Relaxed structures from a DFT study of an adlayer of SiH on Sc/Si-terminated ScSi(010) (axes c < a < b)

They can include metastable forms and reference structures, such as a clean host or a free molecule. Learned potentials proposed many of the starting structures, and made any amorphous part.

A slab (H12Sc32Si44), relaxed in rev-vdW-DF2 with the first 32 atoms held:
88
Lattice="10.8048 0 0 -0.896 10.7675 0 0 0 25" pbc="T T F"
Sc 0.619 0.673 6
Sc 6.022 0.673 6
Sc 3.096 3.365 6
Sc 8.499 3.365 6
Sc 0.171 6.057 6
Sc 5.574 6.057 6
Sc 2.648 8.749 6
Sc 8.051 8.749 6
Si 3.321 0.673 6.562
Si 8.723 0.673 6.562
Si 0.395 3.365 6.562
Si 5.798 3.365 6.562
Si 2.873 6.057 6.562
Si 8.275 6.057 6.562
Si -0.053 8.749 6.562
Si 5.35 8.749 6.562
Si 4.559 2.019 8.182
Si 9.961 2.019 8.182
Si 1.634 4.711 8.182
Si 7.036 4.711 8.182
Si 4.111 7.403 8.182
Si 9.514 7.403 8.182
Si 1.186 10.095 8.182
Si 6.588 10.095 8.182
Sc 1.858 2.019 8.744
Sc 7.26 2.019 8.744
Sc 4.335 4.711 8.744
Sc 9.738 4.711 8.744
Sc 1.41 7.403 8.744
Sc 6.812 7.403 8.744
Sc 3.887 10.095 8.744
Sc 9.289 10.095 8.744
Sc 4.581 1.996 10.913
Sc 9.935 2.04 10.945
Sc 1.616 4.725 10.929
Sc 7.053 4.702 10.944
Sc 4.093 7.418 10.94
Sc 9.535 7.389 10.942
Sc 1.204 10.075 10.941
Sc 6.567 10.122 10.938
Si 1.863 2.009 11.42
Si 4.343 4.696 11.433
Si 6.816 7.397 11.441
Si 9.296 10.089 11.439
Si 7.255 2.036 11.539
Si 9.738 4.714 11.547
Si 1.417 7.402 11.541
Si 3.884 10.097 11.54
Si 0.591 0.698 12.944
Si 3.083 3.344 12.898
Si 5.527 6.078 12.953
Si 8.019 8.775 12.955
Si 6.008 0.709 13.121
Si 8.474 3.39 13.14
Si 0.186 6.065 13.129
Si 2.652 8.749 13.136
Sc 3.332 0.711 13.825
Sc 8.712 0.705 13.814
Sc 0.44 3.379 13.837
Sc 8.292 6.09 13.839
Sc -0.044 8.767 13.839
Sc 5.35 8.787 13.8
Sc 5.721 3.413 13.866
Sc 2.887 5.987 13.865
Si 0.903 0.471 15.189
H 4.087 4.385 15.181
Si 5.966 6.057 15.206
Si 8.389 8.609 15.205
Si 2.95 3.219 15.265
Si 7.26 1.919 15.884
Si 9.791 4.568 15.892
Si 1.51 7.283 15.906
Si 3.989 10.04 15.904
Si 4.862 1.675 16.02
H -0.058 1.153 16.128
Si 7.416 4.324 16.064
H 4.857 6.505 16.125
Si 9.943 6.975 16.07
Si 1.617 9.684 16.068
H 7.386 9.215 16.151
H 7.337 1.899 17.408
H 4.469 2.096 17.416
H 9.92 4.542 17.412
H 6.975 4.748 17.446
H 1.618 7.264 17.429
H 9.471 7.404 17.44
H 4.077 9.99 17.425
H 1.144 10.112 17.439

A slab (H12Sc32Si44), relaxed in rev-vdW-DF2 with the first 32 atoms held:
88
Lattice="10.8048 0 0 -0.896 10.7675 0 0 0 25" pbc="T T F"
Sc 0.619 0.673 6
Sc 6.022 0.673 6
Sc 3.096 3.365 6
Sc 8.499 3.365 6
Sc 0.171 6.057 6
Sc 5.574 6.057 6
Sc 2.648 8.749 6
Sc 8.051 8.749 6
Si 3.321 0.673 6.562
Si 8.723 0.673 6.562
Si 0.395 3.365 6.562
Si 5.798 3.365 6.562
Si 2.873 6.057 6.562
Si 8.275 6.057 6.562
Si -0.053 8.749 6.562
Si 5.35 8.749 6.562
Si 4.559 2.019 8.182
Si 9.961 2.019 8.182
Si 1.634 4.711 8.182
Si 7.036 4.711 8.182
Si 4.111 7.403 8.182
Si 9.514 7.403 8.182
Si 1.186 10.095 8.182
Si 6.588 10.095 8.182
Sc 1.858 2.019 8.744
Sc 7.26 2.019 8.744
Sc 4.335 4.711 8.744
Sc 9.738 4.711 8.744
Sc 1.41 7.403 8.744
Sc 6.812 7.403 8.744
Sc 3.887 10.095 8.744
Sc 9.289 10.095 8.744
Sc 4.535 2.045 10.949
Sc 1.651 4.692 10.919
Sc 9.481 7.44 10.925
Sc 6.629 10.074 10.949
Sc 9.986 1.995 10.973
Sc 6.976 4.723 10.966
Sc 4.154 7.369 10.952
Sc 1.171 10.141 10.961
Si 7.244 1.991 11.424
Si 9.71 4.717 11.392
Si 1.413 7.408 11.377
Si 3.933 10.104 11.419
Si 1.861 2.043 11.523
Si 4.309 4.699 11.566
Si 6.827 7.405 11.576
Si 9.291 10.088 11.562
Si 8.443 3.386 12.874
Si 0.155 6.078 12.863
Si 2.68 8.724 12.853
Si 6.043 0.668 13.043
Si 0.65 0.711 13.228
Si 3.034 3.389 13.154
Si 5.551 6.03 13.22
Si 8.082 8.752 13.192
Sc 3.368 0.583 13.669
Sc 8.751 0.779 13.787
Sc 0.279 3.497 13.808
Sc 8.374 5.979 13.812
Sc 2.736 6.115 13.813
Sc 0.076 8.683 13.777
Sc 5.311 8.795 13.767
Sc 5.722 3.272 13.959
Si 8.264 3.464 15.179
Si 0.014 6.226 15.174
Si 2.868 8.703 15.157
H 1.796 9.886 15.174
H 9.431 2.38 15.258
H 1.191 5.153 15.273
Si 6.696 0.199 15.398
Si 1.507 1.566 15.588
Si 6.369 6.949 15.603
Si 9.825 10.612 15.593
Si 4.79 5.248 15.696
H 0.78 2.918 15.782
H 3.417 5.97 15.755
H 7.804 6.413 15.814
H -0.346 9.209 15.774
Si 3.808 1.601 16.158
H 6.042 1.014 16.464
Si 6.12 8.972 16.682
Si 7.813 10.639 16.699
H 3.931 0.517 17.2
Si 4.6 3.535 17.189
H 5.992 3.148 17.637
H 8.65 0.915 17.777
H 5.144 8.964 17.819

A slab (H12Sc32Si44), relaxed in rev-vdW-DF2 with the first 32 atoms held:
88
Lattice="10.8048 0 0 -0.896 10.7675 0 0 0 25" pbc="T T F"
Sc 0.619 0.673 6
Sc 6.022 0.673 6
Sc 3.096 3.365 6
Sc 8.499 3.365 6
Sc 0.171 6.057 6
Sc 5.574 6.057 6
Sc 2.648 8.749 6
Sc 8.051 8.749 6
Si 3.321 0.673 6.562
Si 8.723 0.673 6.562
Si 0.395 3.365 6.562
Si 5.798 3.365 6.562
Si 2.873 6.057 6.562
Si 8.275 6.057 6.562
Si -0.053 8.749 6.562
Si 5.35 8.749 6.562
Si 4.559 2.019 8.182
Si 9.961 2.019 8.182
Si 1.634 4.711 8.182
Si 7.036 4.711 8.182
Si 4.111 7.403 8.182
Si 9.514 7.403 8.182
Si 1.186 10.095 8.182
Si 6.588 10.095 8.182
Sc 1.858 2.019 8.744
Sc 7.26 2.019 8.744
Sc 4.335 4.711 8.744
Sc 9.738 4.711 8.744
Sc 1.41 7.403 8.744
Sc 6.812 7.403 8.744
Sc 3.887 10.095 8.744
Sc 9.289 10.095 8.744
Sc 4.573 1.999 10.942
Sc 9.937 2.043 10.945
Sc 1.604 4.729 10.937
Sc 7.045 4.695 10.944
Sc 4.094 7.419 10.94
Sc 9.537 7.382 10.913
Sc 1.207 10.078 10.941
Sc 6.573 10.112 10.929
Si 1.864 2.012 11.44
Si 4.341 4.708 11.443
Si 6.828 7.396 11.433
Si 9.3 10.09 11.42
Si 7.257 2.019 11.546
Si 9.719 4.714 11.538
Si 1.407 7.405 11.538
Si 3.889 10.087 11.541
Si 0.591 0.698 12.944
Si 8.07 8.764 12.898
Si 3.067 3.393 12.956
Si 5.548 6.103 12.954
Si 6.015 0.659 13.129
Si 8.47 3.388 13.14
Si 0.133 6.068 13.119
Si 2.649 8.745 13.134
Sc 8.712 0.628 13.837
Sc 3.304 0.66 13.838
Sc 5.764 3.344 13.841
Sc 0.361 3.374 13.811
Sc 2.835 6.052 13.796
Sc -0.089 8.735 13.823
Sc 8.221 6.129 13.866
Sc 5.421 8.742 13.863
Si 0.85 0.41 15.189
Si 3.262 3.032 15.206
Si 5.599 5.661 15.208
H 7.122 7.685 15.184
Si 8.191 8.909 15.266
Si 7.406 1.976 15.894
Si 9.835 4.716 15.884
Si 1.475 7.301 15.902
Si 4.014 10 15.906
Si 9.884 7.127 16.016
H 0.087 1.304 16.132
Si 5.022 1.621 16.069
Si 7.451 4.363 16.064
H 5.073 6.732 16.132
Si 1.631 9.694 16.066
H 2.572 3.97 16.161
H 7.44 1.842 17.413
H 4.551 2.055 17.439
H 9.861 4.636 17.408
H 6.993 4.765 17.447
H 1.531 7.22 17.424
H 9.43 7.485 17.411
H 4.039 9.889 17.428
H 1.166 10.134 17.435

A slab (H14Sc32Si46), relaxed in rev-vdW-DF2 with the first 32 atoms held:
92
Lattice="10.8048 0 0 -0.896 10.7675 0 0 0 25" pbc="T T F"
Sc 0.619 0.673 6
Sc 6.022 0.673 6
Sc 3.096 3.365 6
Sc 8.499 3.365 6
Sc 0.171 6.057 6
Sc 5.574 6.057 6
Sc 2.648 8.749 6
Sc 8.051 8.749 6
Si 3.321 0.673 6.562
Si 8.723 0.673 6.562
Si 0.395 3.365 6.562
Si 5.798 3.365 6.562
Si 2.873 6.057 6.562
Si 8.275 6.057 6.562
Si -0.053 8.749 6.562
Si 5.35 8.749 6.562
Si 4.559 2.019 8.182
Si 9.961 2.019 8.182
Si 1.634 4.711 8.182
Si 7.036 4.711 8.182
Si 4.111 7.403 8.182
Si 9.514 7.403 8.182
Si 1.186 10.095 8.182
Si 6.588 10.095 8.182
Sc 1.858 2.019 8.744
Sc 7.26 2.019 8.744
Sc 4.335 4.711 8.744
Sc 9.738 4.711 8.744
Sc 1.41 7.403 8.744
Sc 6.812 7.403 8.744
Sc 3.887 10.095 8.744
Sc 9.289 10.095 8.744
Sc 1.61 4.678 10.94
Sc 7.018 4.706 10.943
Sc 9.518 7.394 10.944
Sc 1.181 10.081 10.94
Sc 4.559 2.035 10.95
Sc 9.946 2.013 10.959
Sc 4.137 7.423 10.958
Sc 6.582 10.101 10.974
Si 9.697 4.687 11.414
Si 3.886 10.137 11.427
Si 9.292 10.082 11.445
Si 1.858 2.003 11.499
Si 7.244 2.021 11.505
Si 4.319 4.713 11.467
Si 1.436 7.377 11.467
Si 6.823 7.406 11.478
Si 0.166 5.993 12.939
Si 2.711 8.752 12.946
Si 0.6 0.634 12.993
Si 6.002 0.644 13.03
Si 3.108 3.364 12.997
Si 8.51 3.388 13.028
Si 5.598 6.023 12.995
Si 8.096 8.732 13.021
Sc 8.698 0.711 13.646
Sc 8.287 6.078 13.683
Sc 3.262 0.64 13.842
Sc 2.821 6.061 13.792
Sc 0.043 8.668 13.782
Sc 0.342 3.302 13.946
Sc 5.907 3.222 13.974
Sc 5.474 8.758 13.976
Si 0.923 0.702 15.338
Si 3.063 2.954 15.333
Si 5.798 6.006 15.34
Si 0.58 6.105 15.277
Si 2.631 8.412 15.276
Si 8.108 8.532 15.386
H -0.277 7.439 15.451
H 1.163 8.967 15.539
Si 6.656 0.575 15.616
H 0.256 2.095 15.649
Si 8.585 2.708 15.609
H 1.603 3.516 15.631
H 7.223 3.493 15.649
H 5.896 1.958 15.689
H 5.341 7.476 15.679
H 6.62 8.901 15.723
Si 3.839 5.041 16.112
Si 3.588 10.441 16.08
Si 9.711 4.737 16.316
Si 7.948 6.333 16.424
Si 9.121 10.332 16.574
Si 8.303 1.033 17.289
H 3.897 5.023 17.618
H 3.568 10.255 17.58
H 10.186 4.526 17.729
H 9.847 9.666 17.715
H 7.468 6.647 17.81
H 8.204 1.159 18.798

A slab (H14Sc32Si46), relaxed in rev-vdW-DF2 with the first 32 atoms held:
92
Lattice="10.8048 0 0 -0.896 10.7675 0 0 0 25" pbc="T T F"
Sc 0.619 0.673 6
Sc 6.022 0.673 6
Sc 3.096 3.365 6
Sc 8.499 3.365 6
Sc 0.171 6.057 6
Sc 5.574 6.057 6
Sc 2.648 8.749 6
Sc 8.051 8.749 6
Si 3.321 0.673 6.562
Si 8.723 0.673 6.562
Si 0.395 3.365 6.562
Si 5.798 3.365 6.562
Si 2.873 6.057 6.562
Si 8.275 6.057 6.562
Si -0.053 8.749 6.562
Si 5.35 8.749 6.562
Si 4.559 2.019 8.182
Si 9.961 2.019 8.182
Si 1.634 4.711 8.182
Si 7.036 4.711 8.182
Si 4.111 7.403 8.182
Si 9.514 7.403 8.182
Si 1.186 10.095 8.182
Si 6.588 10.095 8.182
Sc 1.858 2.019 8.744
Sc 7.26 2.019 8.744
Sc 4.335 4.711 8.744
Sc 9.738 4.711 8.744
Sc 1.41 7.403 8.744
Sc 6.812 7.403 8.744
Sc 3.887 10.095 8.744
Sc 9.289 10.095 8.744
Sc 9.942 2.03 10.945
Sc 1.621 4.729 10.946
Sc 4.092 7.414 10.946
Sc 6.575 10.113 10.946
Sc 4.556 2.009 10.96
Sc 7.046 4.715 10.96
Sc 9.51 7.394 10.96
Sc 1.195 10.098 10.96
Si 1.847 2.03 11.407
Si 4.335 4.711 11.449
Si 6.801 7.414 11.407
Si 9.289 10.095 11.449
Si 7.258 2.021 11.468
Si 9.739 4.71 11.47
Si 1.408 7.405 11.467
Si 3.888 10.093 11.47
Si 0.635 0.707 12.945
Si 3.066 3.346 12.945
Si 5.591 6.089 12.945
Si 8.019 8.731 12.945
Si 6.04 0.667 13.01
Si 8.507 3.346 13.01
Si 0.191 6.051 13.01
Si 2.656 8.729 13.01
Sc 0.386 3.373 13.706
Sc 5.34 8.756 13.707
Sc 8.786 0.616 13.81
Sc 5.703 3.453 13.752
Sc 2.937 5.999 13.809
Sc -0.148 8.837 13.751
Sc 3.357 0.638 13.856
Sc 8.312 6.023 13.857
Si 0.547 0.327 15.278
Si 3.438 3.47 15.279
Si 5.5 5.71 15.278
Si 8.391 8.852 15.279
Si 6.043 0.487 15.373
Si 8.687 3.357 15.374
Si 0.193 5.871 15.373
Si 2.836 8.74 15.375
H 9.938 1.036 15.488
H 2.614 4.819 15.489
H 4.087 6.421 15.486
H 7.57 10.202 15.491
H 4.51 0.845 15.579
H 8.201 4.855 15.579
H 9.465 6.229 15.58
H 2.351 10.239 15.58
Si 6.642 2.587 16.147
Si 0.79 7.972 16.148
Si 1.717 2.151 16.295
Si 6.67 7.534 16.295
Si -0.016 3.745 16.488
Si 4.938 9.128 16.488
H 2.193 1.712 17.652
H 6.568 2.657 17.651
H 7.146 7.095 17.652
H 0.717 8.041 17.652
H 10.375 4.126 17.879
H 4.524 9.507 17.88

A slab (H14Sc32Si46), relaxed in rev-vdW-DF2 with the first 32 atoms held:
92
Lattice="10.8048 0 0 -0.896 10.7675 0 0 0 25" pbc="T T F"
Sc 0.619 0.673 6
Sc 6.022 0.673 6
Sc 3.096 3.365 6
Sc 8.499 3.365 6
Sc 0.171 6.057 6
Sc 5.574 6.057 6
Sc 2.648 8.749 6
Sc 8.051 8.749 6
Si 3.321 0.673 6.562
Si 8.723 0.673 6.562
Si 0.395 3.365 6.562
Si 5.798 3.365 6.562
Si 2.873 6.057 6.562
Si 8.275 6.057 6.562
Si -0.053 8.749 6.562
Si 5.35 8.749 6.562
Si 4.559 2.019 8.182
Si 9.961 2.019 8.182
Si 1.634 4.711 8.182
Si 7.036 4.711 8.182
Si 4.111 7.403 8.182
Si 9.514 7.403 8.182
Si 1.186 10.095 8.182
Si 6.588 10.095 8.182
Sc 1.858 2.019 8.744
Sc 7.26 2.019 8.744
Sc 4.335 4.711 8.744
Sc 9.738 4.711 8.744
Sc 1.41 7.403 8.744
Sc 6.812 7.403 8.744
Sc 3.887 10.095 8.744
Sc 9.289 10.095 8.744
Sc 9.973 2.025 10.936
Sc 9.488 7.445 10.942
Sc 1.164 10.11 10.94
Sc 4.548 2.013 10.975
Sc 1.615 4.689 10.964
Sc 6.996 4.696 10.952
Sc 4.107 7.383 10.958
Sc 6.596 10.075 10.954
Si 7.264 1.994 11.434
Si 9.711 4.729 11.405
Si 1.397 7.402 11.439
Si 3.887 10.075 11.436
Si 1.846 2.001 11.502
Si 4.313 4.677 11.486
Si 6.806 7.397 11.462
Si 9.319 10.144 11.5
Si 8.509 3.368 12.941
Si 0.101 6.077 12.93
Si 2.626 8.768 12.947
Si 6.041 0.617 12.975
Si 5.576 6.004 13.008
Si 8.041 8.751 13.004
Si 0.629 0.713 13.133
Si 3.093 3.341 13.086
Sc 8.759 0.719 13.686
Sc 2.758 6.105 13.726
Sc 8.251 6.091 13.664
Sc 3.28 0.628 13.777
Sc 5.88 3.26 13.832
Sc 0.346 3.425 13.757
Sc 5.327 8.642 13.848
Sc -0.047 8.752 13.884
Si 6.291 0.642 15.319
Si 8.567 3.032 15.289
Si 0.513 6.124 15.261
Si 2.587 8.355 15.267
Si 5.607 5.796 15.396
Si 7.871 8.406 15.362
H 1.929 0.319 15.484
Si 2.792 2.912 15.49
H 7.087 3.55 15.521
H -0.309 7.455 15.525
H 5.719 2.085 15.604
H 1.214 3.147 15.626
H 5.189 7.301 15.617
H 6.382 8.899 15.586
H 1.166 8.98 15.573
Si 9.387 10.053 15.996
Si 3.481 5.05 16.114
Si 8.484 0.871 16.364
Si 9.631 4.841 16.356
Si 3.649 10.202 16.364
Si 7.742 6.269 16.452
Si 2.708 0.894 16.71
H 9.569 9.875 17.489
H 3.422 5.248 17.61
H 10.084 4.414 17.726
H 4.234 9.705 17.656
H 8.229 1.11 17.82
H 7.388 6.685 17.85

A slab (H16Sc32Si48), relaxed in rev-vdW-DF2 with the first 32 atoms held:
96
Lattice="10.8048 0 0 -0.896 10.7675 0 0 0 25" pbc="T T F"
Sc 0.619 0.673 6
Sc 6.022 0.673 6
Sc 3.096 3.365 6
Sc 8.499 3.365 6
Sc 0.171 6.057 6
Sc 5.574 6.057 6
Sc 2.648 8.749 6
Sc 8.051 8.749 6
Si 3.321 0.673 6.562
Si 8.723 0.673 6.562
Si 0.395 3.365 6.562
Si 5.798 3.365 6.562
Si 2.873 6.057 6.562
Si 8.275 6.057 6.562
Si -0.053 8.749 6.562
Si 5.35 8.749 6.562
Si 4.559 2.019 8.182
Si 9.961 2.019 8.182
Si 1.634 4.711 8.182
Si 7.036 4.711 8.182
Si 4.111 7.403 8.182
Si 9.514 7.403 8.182
Si 1.186 10.095 8.182
Si 6.588 10.095 8.182
Sc 1.858 2.019 8.744
Sc 7.26 2.019 8.744
Sc 4.335 4.711 8.744
Sc 9.738 4.711 8.744
Sc 1.41 7.403 8.744
Sc 6.812 7.403 8.744
Sc 3.887 10.095 8.744
Sc 9.289 10.095 8.744
Sc 4.558 2.024 10.965
Sc 9.972 2.019 10.957
Sc 1.635 4.701 10.957
Sc 7.032 4.712 10.965
Sc 4.122 7.403 10.957
Sc 9.513 7.408 10.965
Sc 1.181 10.095 10.965
Sc 6.589 10.085 10.957
Si 4.334 4.712 11.407
Si 9.735 4.713 11.439
Si 3.885 10.097 11.439
Si 9.288 10.096 11.407
Si 1.876 2.003 11.474
Si 7.253 2.026 11.46
Si 1.403 7.41 11.46
Si 6.83 7.387 11.474
Si 0.62 0.62 12.984
Si 6.014 0.648 12.983
Si 3.149 3.369 12.985
Si 8.524 3.374 12.983
Si 0.165 6.032 12.983
Si 5.575 6.004 12.984
Si 2.673 8.758 12.983
Si 8.104 8.752 12.985
Sc 8.662 0.728 13.682
Sc 2.812 6.113 13.682
Sc 3.268 0.721 13.794
Sc 0.526 3.244 13.846
Sc 8.223 6.104 13.794
Sc 5.482 8.627 13.846
Sc 5.792 3.371 13.897
Sc -0.059 8.755 13.897
Si 6.122 0.84 15.298
Si 8.341 3.25 15.297
Si 0.271 6.226 15.298
Si 2.492 8.633 15.298
Si 0.921 0.75 15.404
Si 3.042 3.057 15.405
Si 5.875 6.133 15.404
Si 7.997 8.44 15.405
H 0.135 2.139 15.488
H 1.592 3.724 15.49
H 5.09 7.524 15.488
H 6.546 9.106 15.491
H 5.514 2.256 15.653
H 6.879 3.739 15.652
H -0.336 7.643 15.651
H 1.031 9.122 15.654
Si 10.16 4.323 16.136
Si 4.313 9.704 16.135
Si 8.259 1.1 16.419
Si 4.163 4.867 16.422
Si 2.408 6.483 16.419
Si 9.119 10.251 16.422
Si 2.463 1.459 17.033
Si 7.416 6.843 17.033
H 3.562 0.449 17.304
H 8.515 5.832 17.308
H 10.386 4.116 17.608
H 4.544 9.492 17.606
H 7.824 1.499 17.797
H 4.582 4.483 17.816
H 1.972 6.882 17.798
H 9.537 9.867 17.816

A slab (H16Sc32Si48), relaxed in rev-vdW-DF2 with the first 32 atoms held:
96
Lattice="10.8048 0 0 -0.896 10.7675 0 0 0 25" pbc="T T F"
Sc 0.619 0.673 6
Sc 6.022 0.673 6
Sc 3.096 3.365 6
Sc 8.499 3.365 6
Sc 0.171 6.057 6
Sc 5.574 6.057 6
Sc 2.648 8.749 6
Sc 8.051 8.749 6
Si 3.321 0.673 6.562
Si 8.723 0.673 6.562
Si 0.395 3.365 6.562
Si 5.798 3.365 6.562
Si 2.873 6.057 6.562
Si 8.275 6.057 6.562
Si -0.053 8.749 6.562
Si 5.35 8.749 6.562
Si 4.559 2.019 8.182
Si 9.961 2.019 8.182
Si 1.634 4.711 8.182
Si 7.036 4.711 8.182
Si 4.111 7.403 8.182
Si 9.514 7.403 8.182
Si 1.186 10.095 8.182
Si 6.588 10.095 8.182
Sc 1.858 2.019 8.744
Sc 7.26 2.019 8.744
Sc 4.335 4.711 8.744
Sc 9.738 4.711 8.744
Sc 1.41 7.403 8.744
Sc 6.812 7.403 8.744
Sc 3.887 10.095 8.744
Sc 9.289 10.095 8.744
Sc 7.046 4.699 10.941
Sc 9.526 7.394 10.941
Sc 4.548 2.014 10.981
Sc 9.964 2.022 10.98
Sc 1.631 4.708 10.98
Sc 4.103 7.41 10.958
Sc 1.19 10.106 10.981
Sc 6.581 10.102 10.958
Si 4.326 4.696 11.406
Si 9.734 4.714 11.443
Si 6.819 7.396 11.375
Si 3.878 10.103 11.442
Si 9.303 10.105 11.406
Si 1.866 2.012 11.504
Si 7.243 2.025 11.494
Si 1.403 7.42 11.494
Si 5.619 6.02 12.862
Si 8.091 8.706 12.862
Si 0.607 0.627 13.034
Si 5.992 0.645 13.021
Si 3.142 3.381 13.034
Si 8.534 3.375 13.003
Si 0.164 6.021 13.003
Si 2.674 8.781 13.021
Sc 8.624 0.647 13.726
Sc 2.891 6.157 13.726
Sc 5.473 8.635 13.831
Sc 3.254 0.734 13.864
Sc 0.499 3.27 13.882
Sc 5.808 3.412 13.861
Sc 8.155 6.167 13.865
Sc -0.099 8.735 13.861
H 4.446 7.235 14.955
H 6.783 9.774 14.955
Si 5.554 6.067 15.223
Si 8.039 8.767 15.223
Si 8.306 3.27 15.316
Si 0.25 6.257 15.315
Si 6.065 0.909 15.358
Si 2.417 8.686 15.358
Si 0.846 0.824 15.467
H 0.082 2.221 15.542
Si 2.966 3.126 15.467
H 1.51 3.772 15.541
H 6.869 3.917 15.572
H -0.514 7.635 15.572
H 5.456 2.341 15.655
H 0.939 9.174 15.654
Si 10.091 4.385 16.163
Si 4.313 9.703 16.162
H 8.169 6.155 16.268
Si 8.151 1.22 16.556
Si 3.98 4.934 16.564
Si 2.28 6.581 16.556
Si 9.037 10.43 16.564
Si 7.049 7.185 16.682
Si 2.404 1.517 17.067
H 3.49 0.516 17.378
H 10.263 4.227 17.647
H 4.331 9.686 17.668
H 7.688 1.723 17.894
H 4.601 4.556 17.882
H 1.739 7 17.894
H 9.466 9.842 17.882
